Relaxed point defects in Cu2CdGeTe4 (I-42m)

Each is one defect in a periodic cell, named by the atoms that it adds and removes. Nearby atoms may have rearranged, and its site needn't be the most stable one. Unless it was free, the lattice is the bulk crystal's, which may come from another functional.

Cu in place of one Ge atom (Cd6Cu13Ge5Te24, charge -2, atomic moments summing to 0.8 μB), relaxed in r2SCAN+rVV10:
48
Lattice="3.0755 -9.2264 -5.957 3.0755 9.2264 -5.957 9.2264 -3.0755 5.957" pbc="T T T"
Cd 6.136 0.004 -11.858
Cu 6.086 -3.055 -8.92
Te 7.589 -4.676 -7.605
Te 10.809 -1.462 -7.601
Te 4.745 -1.393 -7.553
Te 4.697 4.67 -7.585
Te 7.548 1.413 -7.543
Ge 6.134 -6.124 -5.97
Cd 3.133 -3.01 -6.045
Cu 6.148 0.003 -5.968
Ge 12.287 -0.004 -5.967
Cd 9.162 3.007 -6.007
Cd 9.12 -3.009 -5.881
Cd 3.149 2.988 -5.877
Ge 6.138 6.156 -5.944
Te 7.602 -7.604 -4.358
Te 4.702 -4.664 -4.328
Te 10.839 -4.679 -4.344
Te 7.526 -1.378 -4.328
Te 13.752 -1.416 -4.281
Te 4.77 1.381 -4.325
Te 10.854 1.451 -4.311
Te 7.588 4.681 -4.309
Te 4.7 7.605 -4.269
Cu 6.132 -9.166 -2.955
Cu 3.136 -6.147 -2.968
Cu 9.222 -6.149 -3.003
Cu 6.218 -3.071 -2.98
Cu 12.343 -3.117 -2.987
Cu 9.241 -0.073 -3.014
Cu 3.102 0.039 -2.975
Cu 6.106 3.052 -2.971
Cu 9.207 6.148 -2.975
Te 4.526 -1.653 -1.663
Te 7.796 1.602 -1.709
Te 10.678 -7.768 -1.641
Te 7.77 -4.563 -1.613
Te 10.726 -1.646 -1.635
Te 1.596 1.607 -1.626
Te 10.692 4.522 -1.632
Cd 6.154 0.006 -0.057
Ge 9.238 -3.082 -0.011
Ge 9.196 3.06 -0.017
Te 10.701 -4.519 1.643
Te 7.765 -1.623 1.627
Te 10.682 1.619 1.611
Cu 9.258 -6.154 2.978
Cu 9.228 0.004 2.974

Cd in place of one Te atom (Cd7Cu12Ge6Te23, charge -2), relaxed in r2SCAN+rVV10:
48
Lattice="3.0755 -9.2264 -5.957 3.0755 9.2264 -5.957 9.2264 -3.0755 5.957" pbc="T T T"
Te 7.618 -1.311 -10.003
Cu 6.06 -2.996 -8.814
Cd 7.477 1.291 -8.226
Te 7.608 -4.688 -7.663
Te 10.832 -1.572 -7.613
Te 4.651 4.673 -7.587
Te 4.546 -1.557 -7.374
Cd 8.914 2.76 -6.421
Ge 6.216 0.087 -6.062
Ge 6.134 -6.147 -6.029
Cd 9.131 -3.077 -5.917
Ge 12.238 -0.083 -5.872
Cd 3.098 3.039 -5.898
Ge 6.035 6.149 -5.764
Te 10.656 1.511 -4.462
Te 7.692 4.497 -4.458
Te 7.749 -7.499 -4.436
Te 4.799 -4.6 -4.359
Te 10.892 -4.621 -4.305
Te 7.559 -1.438 -4.295
Te 4.675 1.375 -4.28
Te 13.879 -1.498 -4.169
Cu 6.533 -9.26 -3.197
Cu 3.024 -5.857 -3.203
Cu 9.297 -6.083 -2.956
Cu 3.068 -0.097 -2.961
Cu 9.23 -0.004 -2.994
Cu 12.193 2.962 -3.013
Cu 6.151 3.058 -3.007
Cu 9.196 6.012 -3.041
Cu 6.245 -3.085 -2.884
Cu 12.359 -3.095 -2.844
Te 1.607 1.587 -1.692
Te 10.605 -7.863 -1.641
Te 7.773 -4.604 -1.562
Te 4.478 -1.74 -1.601
Te 10.688 -1.596 -1.625
Te 7.755 1.599 -1.642
Te 10.684 4.479 -1.609
Cd 6.144 -0.095 -0.091
Cd 12.267 -12.281 -0.024
Ge 9.213 -3.083 -0.011
Ge 9.184 3.067 0.02
Cd 12.105 -6.25 0.058
Te 7.743 -1.656 1.639
Te 10.583 -4.552 1.697
Te 10.688 1.661 1.656
Cu 9.215 -0.005 2.95

Cd in place of one Te atom (Cd7Cu12Ge6Te23, charge -1, atomic moments summing to 0.6 μB), relaxed in r2SCAN+rVV10:
48
Lattice="3.0755 -9.2264 -5.957 3.0755 9.2264 -5.957 9.2264 -3.0755 5.957" pbc="T T T"
Cu 6.076 -3.042 -8.873
Cd 7.67 1.464 -8.02
Te 7.587 -4.709 -7.646
Te 10.783 -1.526 -7.572
Te 4.657 4.649 -7.572
Te 4.588 -1.535 -7.473
Cd 9.079 2.954 -6.189
Ge 6.219 0.088 -6.103
Ge 6.12 -6.162 -6.02
Cd 15.347 -3.067 -5.954
Cd 9.111 -3.105 -5.9
Ge 12.254 -0.045 -5.916
Cd 3.071 3.014 -5.889
Ge 6.091 6.15 -5.884
Te 7.702 -7.52 -4.406
Te 10.726 1.457 -4.375
Te 7.596 4.59 -4.363
Te 10.863 -4.665 -4.324
Te 4.762 -4.649 -4.344
Te 7.529 -1.447 -4.321
Te 4.67 1.356 -4.313
Te 13.791 -1.498 -4.221
Te 4.624 7.718 -4.188
Cu 6.449 -9.306 -3.227
Cu 2.987 -5.934 -3.195
Cu 9.279 -6.118 -2.952
Cu 3.044 -0.076 -2.965
Cu 9.196 -0.049 -2.999
Cu 6.103 3.021 -2.993
Cu 12.233 2.988 -2.988
Cu 9.165 6.074 -2.99
Cu 6.208 -3.097 -2.912
Cu 12.308 -3.109 -2.893
Te 1.588 1.584 -1.678
Te 7.759 1.595 -1.671
Te 10.64 -7.84 -1.646
Te 7.8 -4.559 -1.598
Te 4.502 -1.689 -1.635
Te 10.677 -1.612 -1.629
Te 10.674 4.497 -1.626
Cd 6.156 -0.057 -0.061
Cd 12.176 -6.212 0.028
Ge 9.22 -3.073 0.004
Ge 9.184 3.061 -0.005
Te 10.668 1.64 1.634
Te 10.604 -4.563 1.673
Te 7.733 -1.657 1.652
Cu 9.215 -0.014 2.947

Cd in place of one Ge atom (Cd7Cu12Ge5Te24, charge -2), loosely relaxed in r2SCAN+rVV10:
48
Lattice="3.0755 -9.2264 -5.957 3.0755 9.2264 -5.957 9.2264 -3.0755 5.957" pbc="T T T"
Cu 6.12 -3.105 -9.004
Te 4.634 -1.509 -7.719
Te 7.678 1.533 -7.701
Te 7.574 -4.662 -7.592
Te 10.831 -1.471 -7.61
Te 4.697 4.682 -7.597
Ge 6.13 -6.119 -5.962
Cd 6.138 0.012 -5.956
Ge 12.277 -0.005 -5.964
Cd 9.192 3.02 -5.954
Cd 15.336 -3.082 -5.88
Cd 9.156 -3.035 -5.927
Cd 3.128 3.026 -5.915
Te 7.635 -7.593 -4.384
Te 10.81 -4.707 -4.383
Te 4.712 -4.625 -4.347
Te 13.725 -1.414 -4.281
Te 10.859 1.439 -4.289
Te 7.602 4.703 -4.311
Te 4.718 7.598 -4.293
Te 7.675 -1.506 -4.207
Te 4.627 1.522 -4.189
Cu 6.197 -9.206 -3.014
Cu 9.228 -6.158 -2.989
Cu 3.105 -6.095 -3.032
Cu 12.27 -3.105 -3.046
Cu 6.207 -3.115 -2.913
Cu 3.029 0.021 -2.911
Cu 9.284 -0.042 -2.925
Cu 6.139 3.123 -2.935
Te 4.531 -1.641 -1.663
Te 7.789 1.62 -1.709
Te 10.668 -7.783 -1.637
Te 7.794 -4.587 -1.577
Te 10.743 -1.659 -1.604
Te 1.555 1.618 -1.58
Te 10.683 4.519 -1.619
Cd 12.321 -6.1 -0.075
Cd 6.174 0.003 -0.063
Ge 3.072 -3.074 -0.002
Ge 9.251 -3.087 0.004
Ge 9.193 3.05 -0.012
Te 7.774 -1.627 1.626
Te 10.66 1.589 1.584
Te 10.694 -4.528 1.658
Cu 9.241 -6.148 2.991
Cu 6.156 -3.078 2.982
Cu 9.22 -0.001 2.979

Cd in place of one Ge atom (Cd7Cu12Ge5Te24, charge -1, atomic moments summing to 0.8 μB), loosely relaxed in r2SCAN+rVV10:
48
Lattice="3.0755 -9.2264 -5.957 3.0755 9.2264 -5.957 9.2264 -3.0755 5.957" pbc="T T T"
Cd 6.114 -0.004 -11.834
Cu 6.115 -3.105 -9.008
Te 4.619 -1.52 -7.711
Te 7.681 1.533 -7.695
Te 7.574 -4.654 -7.593
Te 10.817 -1.462 -7.619
Te 4.7 4.671 -7.598
Ge 6.13 -6.123 -5.974
Cd 6.139 0.009 -5.968
Ge 12.274 -0.007 -5.973
Ge 6.143 6.146 -5.957
Cd 9.16 -3.028 -5.93
Cd 3.132 3.028 -5.908
Cd 9.191 3.024 -5.945
Te 7.639 -7.584 -4.394
Te 10.81 -4.71 -4.377
Te 4.721 -4.627 -4.35
Te 13.727 -1.41 -4.28
Te 10.864 1.44 -4.292
Te 7.599 4.704 -4.307
Te 4.717 7.598 -4.29
Te 7.669 -1.501 -4.197
Te 4.634 1.509 -4.176
Cu 12.268 -3.104 -3.053
Cu 6.197 -9.187 -3.038
Cu 9.226 -6.156 -2.99
Cu 3.118 -6.092 -3.043
Cu 9.227 6.151 -2.974
Cu 6.209 -3.113 -2.916
Cu 3.037 0.015 -2.903
Cu 9.29 -0.042 -2.936
Cu 6.139 3.12 -2.937
Te 7.791 1.616 -1.7
Te 10.665 -7.783 -1.638
Te 7.789 -4.59 -1.579
Te 10.745 -1.662 -1.6
Te 4.531 -1.648 -1.647
Te 1.553 1.614 -1.587
Te 10.691 4.526 -1.621
Cd 12.307 -6.109 -0.059
Cd 6.177 -0.002 -0.056
Ge 9.243 -3.09 0.005
Ge 9.2 3.059 -0.024
Te 7.773 -1.629 1.629
Te 10.653 1.594 1.589
Te 10.692 -4.525 1.663
Cu 9.245 -6.151 2.991
Cu 9.218 -0.001 2.979

Ge in place of one Te atom (Cd6Cu12Ge7Te23, charge -2), relaxed in r2SCAN+rVV10:
48
Lattice="3.0755 -9.2264 -5.957 3.0755 9.2264 -5.957 9.2264 -3.0755 5.957" pbc="T T T"
Cd 6.156 0.005 -11.824
Cu 6.158 -3.033 -8.908
Cu 9.204 0.071 -8.801
Cu 6.215 3.054 -8.766
Ge 7.574 1.414 -7.838
Te 10.85 -1.49 -7.662
Te 7.608 -4.711 -7.597
Te 4.648 4.704 -7.641
Te 4.698 -1.46 -7.52
Cd 8.996 2.844 -6.191
Ge 6.312 0.177 -6.145
Cd 9.21 -3.042 -5.964
Cd 3.101 3.055 -5.951
Ge 6.143 -6.145 -5.936
Cd 3.083 -3.093 -5.934
Ge 12.284 -0.076 -5.924
Ge 6.083 6.129 -5.923
Te 7.556 -1.427 -4.375
Te 4.727 1.418 -4.355
Te 10.811 1.47 -4.378
Te 7.624 4.65 -4.375
Te 7.611 -7.599 -4.299
Te 4.702 -4.712 -4.268
Te 10.863 -4.677 -4.315
Te 13.841 -1.398 -4.207
Te 4.754 7.67 -4.223
Cu 9.237 -6.136 -2.959
Cu 6.18 -3.068 -2.967
Cu 12.362 -3.081 -2.962
Cu 3.091 -0.003 -2.985
Cu 9.217 -0.021 -3.035
Cu 6.15 3.069 -3.003
Te 10.693 -1.617 -1.667
Te 7.775 1.607 -1.669
Te 10.67 -7.793 -1.607
Te 7.742 -4.561 -1.601
Te 4.514 -1.654 -1.62
Te 1.622 1.604 -1.626
Te 10.696 4.544 -1.602
Ge 9.225 -3.073 -0.037
Cd 6.134 0 -0.01
Ge 9.208 3.072 -0.002
Te 10.667 -4.507 1.638
Te 7.795 -1.617 1.635
Te 10.701 1.65 1.641
Cu 9.184 -6.134 2.94
Cu 6.162 -3.115 2.931
Cu 9.248 0.015 2.995

Ge in place of one Cu atom (Cd6Cu11Ge7Te24, charge +3), relaxed in r2SCAN+rVV10:
48
Lattice="3.0755 -9.2264 -5.957 3.0755 9.2264 -5.957 9.2264 -3.0755 5.957" pbc="T T T"
Cu 6.172 -3.087 -8.945
Te 7.589 -4.701 -7.593
Te 4.718 -1.483 -7.626
Te 10.825 -1.464 -7.603
Te 7.673 1.41 -7.552
Te 4.603 4.734 -7.494
Ge 6.187 -6.245 -6.018
Cd 9.226 -3.104 -5.953
Ge 6.059 -0.038 -5.91
Te 4.777 -4.595 -4.419
Te 13.677 -1.533 -4.398
Te 7.649 -7.567 -4.321
Te 10.887 -4.676 -4.315
Te 7.596 -1.457 -4.331
Te 10.815 1.424 -4.296
Te 4.72 1.463 -4.257
Te 7.601 4.695 -4.253
Te 4.726 7.576 -4.309
Cu 6.204 -9.219 -3.061
Ge 3.064 -6.122 -3.007
Cu 9.26 -6.123 -2.976
Cu 3.063 0 -2.991
Cu 9.185 -0.021 -2.965
Cu 12.299 -3.095 -2.893
Cu 6.179 -3.044 -2.921
Cu 6.169 3.079 -2.915
Te 10.69 -7.787 -1.689
Te 7.786 -4.539 -1.655
Te 4.528 -1.599 -1.658
Te 1.598 1.618 -1.692
Te 10.643 -1.637 -1.642
Te 7.781 1.615 -1.631
Te 10.691 4.506 -1.638
Ge 9.16 -9.145 -0.066
Cd 12.19 -6.082 -0.073
Cd 0.089 -0.072 -0.064
Ge 9.196 -3.077 0.005
Ge 3.177 -3.04 0.043
Cd 6.172 -0.011 0.003
Ge 9.226 3.069 0.004
Cd 6.2 -6.06 0.066
Cd 12.205 -0.124 0.095
Te 10.662 -4.51 1.64
Te 7.771 -1.634 1.648
Te 10.682 1.644 1.652
Cu 9.207 -6.156 2.931
Cu 9.226 0 2.943
Cu 6.162 -3.075 2.99
